Relaxed structures from a DFT study of an O vacancy holding one H in amorphous In-Ga-Zn oxide (In:Ga:Zn = 3:1:2)

They can include metastable forms and reference structures, such as a clean host or a free molecule. Learned potentials proposed many of the starting structures, and made any amorphous part.

A periodic cell (Ga12HIn36O95Zn24, charge +1), relaxed in r2SCAN:
168
Lattice="12.8884 0 0 0 12.8884 0 0 0 12.8884" pbc="T T T"
O 5.029 0.095 0.018
In 10.533 1.971 0.002
In 9.153 5.475 0.086
O 9.779 10.494 0.118
In 0.635 12.415 0.122
Zn 3.549 1.246 0.16
O 8.954 0.524 0.282
In 6.747 3.159 0.427
O 10.597 7.026 0.351
O 12.678 9.77 0.432
O 4.57 2.89 0.525
O 12.84 4.457 1.028
O 4.758 10.357 1.064
O 1.957 1.068 1.185
O 0.54 7.119 1.153
Zn 11.23 10.788 1.336
O 8.039 7.576 1.361
In 6.449 9.09 1.43
In 0.299 2.468 1.515
O 5.1 7.396 1.516
Ga 5.565 12.072 1.478
O 7.33 11.383 1.598
Zn 6.51 6.056 1.71
In 1.364 8.992 1.672
O 12.364 12.404 1.842
Ga 8.284 1.574 1.919
In 11.776 6.017 1.976
O 2.122 10.914 2.033
H 5.804 1.642 2.115
O 11.099 2.233 2.148
O 9.771 5.174 2.146
O 6.46 0.961 2.337
O 6.085 4.246 2.279
Zn 4.228 3.668 2.41
O 2.901 5.053 2.69
Zn 2.804 1.101 2.958
O 4.512 12.266 2.999
O 9.089 0.384 3.111
Zn 11.033 0.428 3.243
In 9.061 6.974 3.223
O 2.776 8.386 3.225
In 3.921 10.236 3.152
O 10.516 10.944 3.164
O 11.064 7.547 3.29
O 1.117 2.515 3.411
O 6.006 9.64 3.381
In 8.451 11.143 3.398
O 8.319 2.954 3.465
In 0.726 11.701 3.453
O 0.203 9.642 3.613
O 4.204 2.18 3.704
In 10.301 3.711 3.718
O 7.123 6.364 3.721
In 3.786 6.574 3.824
O 12.188 4.921 3.851
In 1.355 4.553 4.039
O 8.755 9.043 4.158
In 5.519 0.609 4.311
In 6.845 4.184 4.284
O 2.176 0.017 4.441
In 11.046 9.384 4.427
O 12.341 0.064 4.728
Zn 8.424 1.333 4.786
In 6.763 8.343 4.761
O 7.389 12.223 4.84
O 4.948 4.782 4.961
O 9.82 5.581 5.024
Zn 11.603 6.402 5.004
O 1.861 6.455 4.989
In 1.449 8.681 5.022
O 10.166 2.105 5.187
O 3.537 10.253 5.237
In 0.921 1.711 5.365
O 4.812 7.489 5.433
O 6.64 1.998 5.507
O 1.868 3.621 5.837
O 12.112 8.041 5.832
Zn 3.774 3.539 5.938
O 1.038 10.583 6.204
In 2.869 11.942 6.232
O 7.358 7.22 6.402
O 6.441 9.729 6.446
Ga 6.719 11.514 6.415
O 5.186 12.637 6.37
Zn 4.291 9.043 6.534
O 10.805 10.465 6.467
O 7.425 4.565 6.581
Zn 8.87 6.068 6.577
O 12.452 2.776 6.71
In 5.682 5.886 6.711
In 12.478 12.024 6.694
Ga 10.757 2.136 6.896
O 1.408 0.476 6.998
Ga 5.699 1.482 7.044
O 2.295 8.287 6.956
In 2.166 6.213 7.098
O 3.995 2.055 7.18
Zn 10.99 8.61 7.349
O 3.88 5.084 7.431
Zn 9.696 11.716 7.474
O 11.018 0.42 7.623
O 7.83 12.038 7.765
O 0.412 5.5 7.902
O 9.647 3.048 8.023
In 7.204 8.462 8.04
Ga 7.886 3.577 8.058
Ga 0.397 3.666 8.074
O 9.42 7.613 8.08
In 1.029 9.515 8.061
O 6.613 2.255 8.449
O 3.142 11.837 8.382
O 4.715 9.102 8.454
In 2.706 1.149 8.639
O 12.813 11.235 8.729
O 6.154 6.648 8.757
O 12.287 8.472 8.872
O 1.991 3.22 9.035
Zn 3.328 4.657 9.282
Ga 3.796 10.426 9.341
Zn 12.637 6.487 9.422
O 2.763 6.59 9.441
Zn 4.474 7.403 9.416
O 10.032 11.538 9.46
O 12.191 3.179 9.553
O 8.109 4.5 9.633
Zn 8.071 11.315 9.605
O 7.62 9.461 9.715
In 11.544 0.323 9.761
O 0.905 0.764 9.845
O 10.9 5.765 9.837
Ga 9.769 7.166 9.863
O 2.126 9.679 9.864
In 10.193 3.77 10.023
O 4.39 1.144 10.087
Ga 5.64 2.498 10.053
In 11.466 10.219 10.12
Zn 1.276 11.711 10.235
O 4.95 4.219 10.368
O 10.127 1.562 10.704
In 6.717 5.763 10.651
Zn 2.136 7.919 10.807
In 0.769 2.562 10.887
O 4.768 10.731 10.86
O 10.594 8.553 10.966
Zn 6.176 9.343 10.993
Zn 5.404 12.601 11.077
Zn 8.327 1.073 11.227
O 0.561 6.798 11.228
O 8.509 6.893 11.205
O 7.439 12.208 11.212
O 5.332 7.55 11.29
O 12.276 11.806 11.28
O 6.856 2.258 11.372
O 2.281 11.949 11.891
O 2 3.587 12.097
O 10.056 3.85 12.135
Zn 3.906 4.077 12.067
In 12.203 7.99 12.381
O 12.581 1.585 12.527
O 3.366 5.854 12.531
O 7.312 9.705 12.5
Zn 3.456 10.586 12.529
In 9.064 8.537 12.568
O 2.789 8.648 12.604
O 7.045 5.174 12.708
Ga 4.2 7.427 12.806
Ga 8.261 11.535 12.833
In 1.39 5.497 12.879

A periodic cell (Ga12HIn36O95Zn24, charge +1), relaxed in HSE06:
168
Lattice="12.8884 0 0 0 12.8884 0 0 0 12.8884" pbc="T T T"
O 5.011 0.074 0.046
In 9.176 5.457 0.075
O 9.769 10.47 0.126
In 0.618 12.472 0.109
Zn 3.573 1.267 0.201
O 8.984 0.504 0.279
O 10.594 7.012 0.336
In 6.759 3.158 0.429
O 4.58 2.915 0.511
O 12.675 9.745 0.452
O 12.866 4.469 1.018
O 0.537 7.118 1.141
O 4.759 10.352 1.072
O 1.949 1.108 1.182
Zn 11.233 10.782 1.328
O 8.049 7.586 1.361
In 6.447 9.092 1.426
In 0.288 2.493 1.524
O 5.129 7.412 1.459
Ga 5.566 12.053 1.5
O 7.337 11.365 1.603
Zn 6.518 6.075 1.689
In 1.353 8.979 1.69
O 12.381 12.395 1.835
Ga 8.274 1.576 1.905
In 11.788 6.012 1.967
O 11.102 2.243 2.133
O 9.79 5.179 2.133
O 2.132 10.874 2.07
H 5.807 1.617 2.152
O 6.469 0.938 2.347
O 6.09 4.278 2.265
Zn 4.247 3.683 2.41
O 2.92 5.046 2.778
Zn 2.772 1.131 2.978
O 4.549 12.215 3.036
O 9.091 0.407 3.113
Zn 11.04 0.439 3.234
In 9.072 6.985 3.193
In 3.922 10.208 3.163
O 10.516 10.945 3.159
O 11.065 7.548 3.268
O 2.757 8.364 3.251
O 1.096 2.514 3.419
O 5.975 9.571 3.377
In 8.469 11.157 3.39
In 0.729 11.694 3.446
O 8.317 2.987 3.487
O 4.246 2.142 3.631
O 0.2 9.648 3.63
In 10.295 3.726 3.714
O 7.155 6.369 3.721
O 12.202 4.924 3.831
In 3.742 6.571 3.901
In 1.352 4.541 4.072
O 8.757 9.045 4.14
In 5.531 0.59 4.312
In 6.843 4.214 4.254
O 2.165 0.009 4.437
In 11.04 9.385 4.412
O 12.348 0.059 4.724
Zn 8.429 1.369 4.777
In 6.779 8.329 4.761
O 7.394 12.185 4.83
O 4.98 4.756 5.005
O 9.837 5.574 5.006
O 1.839 6.449 5.038
Zn 11.605 6.408 4.979
In 1.437 8.693 5.036
O 10.179 2.131 5.187
O 3.513 10.242 5.242
In 0.913 1.699 5.369
O 6.646 1.957 5.514
O 4.819 7.468 5.453
O 1.878 3.579 5.828
O 12.083 8.054 5.812
Zn 3.774 3.557 6.009
O 1.025 10.591 6.216
In 2.855 11.934 6.225
O 7.364 7.209 6.398
O 6.451 9.707 6.447
O 10.803 10.484 6.449
Ga 6.722 11.493 6.403
O 5.195 12.619 6.365
Zn 8.852 6.03 6.538
Zn 4.303 9.045 6.529
O 7.429 4.555 6.61
O 12.46 2.774 6.718
In 5.697 5.875 6.726
In 12.47 12.027 6.687
Ga 10.763 2.147 6.896
O 1.41 0.469 6.99
Ga 5.713 1.454 7.048
O 2.263 8.308 6.962
In 2.168 6.255 7.142
O 4.017 2.038 7.197
Zn 10.98 8.632 7.335
O 3.872 5.117 7.44
Zn 9.696 11.73 7.469
O 11.024 0.428 7.621
O 7.827 12.024 7.751
O 0.433 5.5 7.915
O 9.652 3.046 8.03
In 7.229 8.447 8.032
Ga 7.889 3.56 8.077
Ga 0.406 3.668 8.074
O 9.415 7.651 8.093
In 1.014 9.541 8.064
O 3.146 11.843 8.364
O 6.614 2.244 8.452
O 4.686 9.107 8.451
In 2.708 1.139 8.633
O 12.789 11.246 8.728
O 6.171 6.645 8.753
O 12.278 8.494 8.859
O 1.995 3.201 9.011
Zn 3.321 4.651 9.287
Ga 3.787 10.436 9.334
Zn 12.616 6.496 9.413
Zn 4.491 7.405 9.408
O 2.77 6.601 9.451
O 10.027 11.532 9.453
O 12.202 3.215 9.559
O 8.112 4.48 9.649
Zn 8.061 11.314 9.597
O 7.582 9.47 9.693
In 11.528 0.304 9.756
O 0.893 0.765 9.842
O 10.881 5.775 9.816
Ga 9.771 7.187 9.861
O 2.109 9.705 9.852
In 10.204 3.775 10.018
O 4.391 1.14 10.083
Ga 5.637 2.492 10.055
In 11.455 10.223 10.113
Zn 1.256 11.712 10.25
O 4.952 4.215 10.363
In 6.737 5.761 10.646
O 10.138 1.557 10.701
Zn 2.124 7.945 10.798
In 0.762 2.556 10.871
O 4.752 10.736 10.854
O 10.601 8.564 10.971
Zn 6.165 9.346 10.994
Zn 5.398 12.602 11.101
Zn 8.328 1.069 11.248
O 0.54 6.832 11.22
O 8.514 6.902 11.196
O 7.446 12.198 11.22
O 5.332 7.535 11.273
O 12.258 11.805 11.277
O 6.845 2.245 11.376
O 2.245 11.938 11.915
O 1.983 3.647 12.005
O 10.082 3.845 12.124
Zn 3.9 4.1 12.065
In 12.189 7.996 12.393
O 12.582 1.606 12.532
O 7.31 9.692 12.5
Zn 3.447 10.59 12.542
O 3.349 5.857 12.578
In 9.054 8.526 12.568
O 2.792 8.648 12.587
O 7.086 5.16 12.69
In 1.363 5.517 12.82
Ga 4.197 7.428 12.784
Ga 8.265 11.522 12.834
In 10.533 1.968 12.882
